Relaxed crystal structures

NiCo2Mn3O8 (C2/m), relaxed in r2SCAN:
{"group": "I2/m", "cell": {"a": 5.9, "b": 5.925, "c": 8.202, "beta": 88.81}, "sites": [["Ni", "2a", 0, 0, 0], ["Mn", "2d", 0.5, 0, 0], ["Mn", "4f", 0.75, 0.25, 0.25], ["Co", "4i", 0.2336, 0, 0.3771], ["O", "4i", 0.4899, 0, 0.2337], ["O", "4i", 0.9591, 0, 0.2463], ["O", "8j", 0.2638, 0.2281, 0.9883]]}

Co2Mn3CrO8 (R-3m), relaxed in r2SCAN:
{"group": "R-3m", "cell": {"a": 5.915, "c": 14.431}, "sites": [["Co", "6c", 0, 0, 0.3729], ["Cr", "3a", 0, 0, 0], ["Mn", "9d", 0.5, 0, 0.5], ["O", "6c", 0, 0, 0.2414], ["O", "18h", 0.1531, 0.8469, 0.0854]]}

LiCo2Mn3O8 (C2/m), relaxed in r2SCAN:
{"group": "I2/m", "cell": {"a": 5.676, "b": 5.721, "c": 8.499, "beta": 89.21}, "sites": [["Li", "2a", 0, 0, 0], ["Mn", "2d", 0.5, 0, 0], ["Mn", "4f", 0.75, 0.25, 0.25], ["Co", "4i", 0.24, 0, 0.39], ["O", "4i", 0.5214, 0, 0.2582], ["O", "4i", 0.9748, 0, 0.2473], ["O", "8j", 0.2636, 0.2328, 0.9729]]}

NaCo2Mn3O8 (C2/m), relaxed in r2SCAN:
{"group": "I2/m", "cell": {"a": 5.837, "b": 5.734, "c": 8.637, "beta": 91.22}, "sites": [["Na", "2a", 0, 0, 0], ["Mn", "2d", 0.5, 0, 0], ["Mn", "4f", 0.75, 0.25, 0.25], ["Co", "4i", 0.2407, 0, 0.3904], ["O", "4i", 0.5224, 0, 0.2601], ["O", "4i", 0.9687, 0, 0.2536], ["O", "8j", 0.278, 0.2395, 0.9691]]}

Li2CuMn3O8 (Cm), relaxed in r2SCAN:
{"group": "Im", "cell": {"a": 5.843, "b": 5.781, "c": 7.959, "beta": 91.22}, "sites": [["Li", "2a", 0, 0, 0], ["Li", "2a", 0.7609, 0, 0.6224], ["Cu", "2a", 0.2236, 0, 0.3855], ["Mn", "2a", 0.4947, 0, 0.003], ["Mn", "4b", 0.7456, 0.2538, 0.2557], ["O", "2a", 0.524, 0, 0.2476], ["O", "2a", 0.4689, 0, 0.7621], ["O", "2a", 0.958, 0, 0.2538], ["O", "2a", 0.0411, 0, 0.7506], ["O", "4b", 0.267, 0.2267, 0.9868], ["O", "4b", 0.7314, 0.2216, 0.0159]]}

NiCo2Mn3O8 (C2/m), relaxed in r2SCAN:
{"group": "C2/m", "cell": {"a": 10.004, "b": 5.924, "c": 5.9, "beta": 124.94}, "sites": [["Ni", "2a", 0, 0, 0], ["Co", "4i", 0.3771, 0, 0.6107], ["Mn", "2c", 0, 0, 0.5], ["Mn", "4e", 0.25, 0.25, 0], ["O", "4i", 0.2337, 0, 0.7235], ["O", "4i", 0.2463, 0, 0.2054], ["O", "8j", 0.0117, 0.2281, 0.7479]]}

CdCo2Mn3O8 (C2/m), relaxed in r2SCAN:
{"group": "I2/m", "cell": {"a": 6.187, "b": 5.965, "c": 8.297, "beta": 91.45}, "sites": [["Cd", "2a", 0, 0, 0], ["Mn", "2d", 0.5, 0, 0], ["Mn", "4f", 0.75, 0.25, 0.25], ["Co", "4i", 0.2298, 0, 0.3752], ["O", "4i", 0.4809, 0, 0.2343], ["O", "4i", 0.9459, 0, 0.26], ["O", "8j", 0.2832, 0.2335, 0.983]]}

CuCo2Mn3O8 (P-1), relaxed in r2SCAN:
{"group": "P-1", "cell": {"a": 6.052, "b": 5.955, "c": 5.911, "alpha": 58.82, "beta": 57.21, "gamma": 87.75}, "sites": [["Cu", "1a", 0, 0, 0], ["Mn", "1d", 0.5, 0, 0], ["Mn", "1f", 0.5, 0, 0.5], ["Mn", "1h", 0.5, 0.5, 0.5], ["Co", "2i", 0.857, 0.6205, 0.747], ["O", "2i", 0.2527, 0.7681, 0.4777], ["O", "2i", 0.7154, 0.7537, 0.4826], ["O", "2i", 0.2948, 0.2532, 0.9732], ["O", "2i", 0.2786, 0.7896, 0.983]]}

Co2Mn3TiO8 (C2/m), relaxed in r2SCAN:
{"group": "I2/m", "cell": {"a": 6.073, "b": 6.025, "c": 8.263, "beta": 90.08}, "sites": [["Mn", "2a", 0, 0, 0], ["Ti", "2d", 0.5, 0, 0], ["Mn", "4f", 0.75, 0.25, 0.25], ["Co", "4i", 0.2311, 0, 0.3754], ["O", "4i", 0.4879, 0, 0.2342], ["O", "4i", 0.9617, 0, 0.2467], ["O", "8j", 0.2648, 0.2323, 0.9851]]}

LiCo2Mn3O8 (Cm), relaxed in r2SCAN:
{"group": "Im", "cell": {"a": 5.671, "b": 5.712, "c": 8.568, "beta": 89.29}, "sites": [["Co", "2a", 0, 0, 0], ["Li", "2a", 0.7512, 0, 0.636], ["Co", "2a", 0.2433, 0, 0.369], ["Mn", "2a", 0.492, 0, -0.0003], ["Mn", "4b", 0.7472, 0.2529, 0.2528], ["O", "2a", 0.5181, 0, 0.2287], ["O", "2a", 0.4753, 0, 0.7746], ["O", "2a", 0.9747, 0, 0.2266], ["O", "2a", 0.0219, 0, 0.7768], ["O", "4b", 0.2512, 0.2217, 1.0025], ["O", "4b", 0.7442, 0.2252, 0.9995]]}

LiCo2Mn3O8 (Cm), relaxed in r2SCAN:
{"group": "Im", "cell": {"a": 5.808, "b": 5.763, "c": 8.135, "beta": 91.12}, "sites": [["Li", "2a", 0, 0, 0], ["Co", "2a", 0.5004, 0, -0.0002], ["Mn", "4b", 0.7491, 0.2502, 0.2499], ["Co", "2a", 0.2417, 0, 0.3816], ["Mn", "2a", 0.7545, 0, 0.6193], ["O", "2a", 0.52, 0, 0.2403], ["O", "2a", 0.4749, 0, 0.7613], ["O", "2a", 0.9638, 0, 0.2489], ["O", "2a", 0.0382, 0, 0.7511], ["O", "4b", 0.2635, 0.2287, 0.9791], ["O", "4b", 0.737, 0.2312, 0.0185]]}
